Relaxed structures: Pm-3m HoRh(110) on R-3m TlBiTe2(10-14)

8 cells of HoRh(110) on 3 of TlBiTe2(10-14), with [1-10] along [20-2-1]; the film is strained by +0.7% and −1.6% in the plane and +0.5% along its normal. The learned potential PET-MAD placed the film on the substrate, for up to three pairs of terminations. DFT then relaxed up to 6 Å on each side of the interface, with the rest of the substrate held and the rest of the film rigid, and the same atoms of each slab alone.

The interface (21 Bi, 40 Ho, 40 Rh, 42 Te and 21 Tl atoms), relaxed in r2SCAN+rVV10:
164
Lattice="0 9.3948 0 -13.5945 0 0 0 0 46.08" pbc="T T F"
Tl -9.066 5.733 6.785
Tl -4.535 5.733 6.785
Tl -0.003 5.733 6.785
Te -11.334 8.278 6.801
Te -6.803 8.278 6.801
Te -2.271 8.278 6.801
Te -11.333 3.242 7.007
Te -6.802 3.242 7.007
Te -2.27 3.242 7.007
Bi -9.069 0.942 7.112
Bi -4.537 0.942 7.112
Bi -0.006 0.942 7.112
Te -9.066 1.076 10.062
Te -4.535 1.076 10.062
Te -0.003 1.076 10.062
Bi -11.333 3.339 10.053
Bi -6.801 3.339 10.053
Bi -2.27 3.339 10.053
Tl -11.33 7.952 10.091
Tl -6.798 7.952 10.091
Tl -2.267 7.952 10.091
Te -9.066 5.478 10.201
Te -4.534 5.478 10.201
Te -0.003 5.478 10.201
Te -11.329 3.151 13.299
Te -6.797 3.151 13.299
Te -2.266 3.151 13.299
Tl -9.063 0.652 13.4
Tl -4.532 0.652 13.4
Tl 0 0.652 13.4
Bi -9.063 5.349 13.4
Bi -4.532 5.349 13.4
Bi 0 5.349 13.4
Te -11.329 7.547 13.501
Te -6.797 7.547 13.501
Te -2.266 7.547 13.501
Te -9.063 5.337 16.558
Te -4.532 5.337 16.558
Te 0 5.337 16.558
Tl -11.329 2.838 16.659
Tl -6.797 2.838 16.659
Tl -2.266 2.838 16.659
Bi -11.329 7.535 16.659
Bi -6.797 7.535 16.659
Bi -2.266 7.535 16.659
Te -9.063 0.338 16.76
Te -4.532 0.338 16.76
Te 0 0.338 16.76
Te -11.329 7.523 19.817
Te -6.797 7.523 19.817
Te -2.266 7.523 19.817
Bi -9.063 0.326 19.919
Bi -4.532 0.326 19.919
Bi 0 0.326 19.919
Tl -9.063 5.023 19.919
Tl -4.532 5.023 19.919
Tl 0 5.023 19.919
Te -11.329 2.524 20.02
Te -6.797 2.524 20.02
Te -2.266 2.524 20.02
Bi -6.848 2.695 22.941
Te -4.518 0.23 22.982
Bi -11.449 2.608 23.026
Te -9.065 0.304 23.093
Te -0.025 0.317 23.088
Bi -2.262 2.578 23.066
Te -0.046 4.741 23.144
Te -4.563 4.71 23.248
Te -9.073 4.691 23.31
Tl -11.341 7.275 23.524
Tl -2.312 7.267 23.635
Tl -6.806 7.203 24.041
Tl -5.303 1.727 25.686
Tl -8.803 1.723 25.93
Te -2.365 2.393 26.33
Te -11.972 2.616 26.258
Bi -13.461 5.184 27.005
Bi -3.453 5.184 27.018
Bi -10.349 5.329 27.008
Tl -0.053 9.278 26.991
Te -3.225 8.354 27.146
Te -6.56 4.644 27.198
Te -10.419 8.55 27.193
Te -6.782 8.784 27.357
Ho -5.03 2.601 29.232
Ho -11.864 2.518 29.295
Ho -1.668 2.529 29.29
Ho -8.462 2.659 29.271
Ho -8.504 7.172 29.322
Ho -5.101 7.171 29.341
Ho -11.908 7.204 29.444
Ho -1.703 7.177 29.471
Rh -3.367 0.338 29.628
Rh -10.171 0.393 29.638
Rh -6.784 0.569 29.704
Rh -10.226 4.84 29.687
Rh -3.352 4.841 29.724
Rh -13.588 4.874 29.68
Rh -0.009 0.158 29.772
Rh -6.78 5.025 29.794
Ho -8.476 0.164 31.827
Ho -5.088 0.159 31.822
Rh -10.174 2.512 31.841
Rh -3.389 2.499 31.836
Ho -11.865 0.169 31.867
Ho -1.708 0.166 31.873
Rh -13.576 2.509 31.863
Rh -6.784 2.549 31.873
Ho -11.889 4.821 31.903
Ho -8.505 4.85 31.911
Ho -5.081 4.834 31.913
Ho -1.683 4.809 31.913
Rh -13.585 7.172 31.905
Rh -10.193 7.19 31.864
Rh -6.797 7.194 31.875
Rh -3.387 7.177 31.88
Rh -13.585 0.133 34.261
Rh -10.186 0.133 34.261
Rh -6.787 0.133 34.261
Rh -3.389 0.133 34.261
Ho -11.885 2.482 34.261
Ho -8.487 2.482 34.261
Ho -5.088 2.482 34.261
Ho -1.689 2.482 34.261
Rh -13.585 4.831 34.261
Rh -10.186 4.831 34.261
Rh -6.787 4.831 34.261
Rh -3.389 4.831 34.261
Ho -11.885 7.179 34.261
Ho -8.487 7.179 34.261
Ho -5.088 7.179 34.261
Ho -1.689 7.179 34.261
Ho -11.883 0.131 36.686
Ho -8.484 0.131 36.686
Ho -5.086 0.131 36.686
Ho -1.687 0.131 36.686
Ho -11.883 4.829 36.686
Ho -8.484 4.829 36.686
Ho -5.086 4.829 36.686
Ho -1.687 4.829 36.686
Rh -13.584 2.479 36.769
Rh -10.186 2.479 36.769
Rh -6.787 2.479 36.769
Rh -3.389 2.479 36.769
Rh -13.584 7.177 36.769
Rh -10.186 7.177 36.769
Rh -6.787 7.177 36.769
Rh -3.389 7.177 36.769
Rh -13.582 0.126 38.909
Rh -10.184 0.126 38.909
Rh -6.785 0.126 38.909
Rh -3.386 0.126 38.909
Rh -13.582 4.824 38.909
Rh -10.184 4.824 38.909
Rh -6.785 4.824 38.909
Rh -3.386 4.824 38.909
Ho -11.884 2.481 39.202
Ho -8.485 2.481 39.202
Ho -5.087 2.481 39.202
Ho -1.688 2.481 39.202
Ho -11.884 7.179 39.202
Ho -8.485 7.179 39.202
Ho -5.087 7.179 39.202
Ho -1.688 7.179 39.202

The strained slab of Pm-3m HoRh(110) alone (40 Ho and 40 Rh atoms), relaxed in r2SCAN+rVV10:
80
Lattice="0 9.3948 0 -13.5945 0 0 0 0 23.04" pbc="T T F"
Ho -11.902 2.492 6.652
Ho -8.503 2.492 6.652
Ho -5.104 2.492 6.652
Ho -1.706 2.492 6.652
Ho -11.902 7.189 6.652
Ho -8.503 7.189 6.652
Ho -5.104 7.189 6.652
Ho -1.706 7.189 6.652
Rh -10.202 0.142 6.952
Rh -6.804 0.142 6.952
Rh -3.405 0.142 6.952
Rh -0.007 0.142 6.952
Rh -10.202 4.839 6.952
Rh -6.804 4.839 6.952
Rh -3.405 4.839 6.952
Rh -0.007 4.839 6.952
Ho -11.902 0.143 9.123
Ho -8.503 0.143 9.123
Ho -5.104 0.143 9.123
Ho -1.706 0.143 9.123
Rh -10.203 2.492 9.089
Rh -6.804 2.492 9.089
Rh -3.405 2.492 9.089
Rh -0.007 2.492 9.089
Ho -11.902 4.84 9.123
Ho -8.503 4.84 9.123
Ho -5.104 4.84 9.123
Ho -1.706 4.84 9.123
Rh -10.203 7.189 9.089
Rh -6.804 7.189 9.089
Rh -3.405 7.189 9.089
Rh -0.007 7.189 9.089
Rh -10.203 0.143 11.518
Rh -6.804 0.143 11.518
Rh -3.405 0.143 11.518
Rh -0.007 0.143 11.518
Ho -11.902 2.492 11.518
Ho -8.503 2.492 11.518
Ho -5.105 2.492 11.518
Ho -1.706 2.492 11.518
Rh -10.203 4.84 11.518
Rh -6.804 4.84 11.518
Rh -3.405 4.84 11.518
Rh -0.007 4.84 11.518
Ho -11.902 7.189 11.518
Ho -8.503 7.189 11.518
Ho -5.105 7.189 11.518
Ho -1.706 7.189 11.518
Ho -11.899 0.141 13.943
Ho -8.501 0.141 13.943
Ho -5.102 0.141 13.943
Ho -1.703 0.141 13.943
Ho -11.899 4.838 13.943
Ho -8.501 4.838 13.943
Ho -5.102 4.838 13.943
Ho -1.703 4.838 13.943
Rh -10.202 2.489 14.027
Rh -6.804 2.489 14.027
Rh -3.405 2.489 14.027
Rh -0.006 2.489 14.027
Rh -10.202 7.186 14.027
Rh -6.804 7.186 14.027
Rh -3.405 7.186 14.027
Rh -0.006 7.186 14.027
Rh -10.2 0.136 16.166
Rh -6.802 0.136 16.166
Rh -3.403 0.136 16.166
Rh -0.004 0.136 16.166
Rh -10.2 4.833 16.166
Rh -6.802 4.833 16.166
Rh -3.403 4.833 16.166
Rh -0.004 4.833 16.166
Ho -11.9 2.491 16.459
Ho -8.502 2.491 16.459
Ho -5.103 2.491 16.459
Ho -1.704 2.491 16.459
Ho -11.9 7.188 16.459
Ho -8.502 7.188 16.459
Ho -5.103 7.188 16.459
Ho -1.704 7.188 16.459
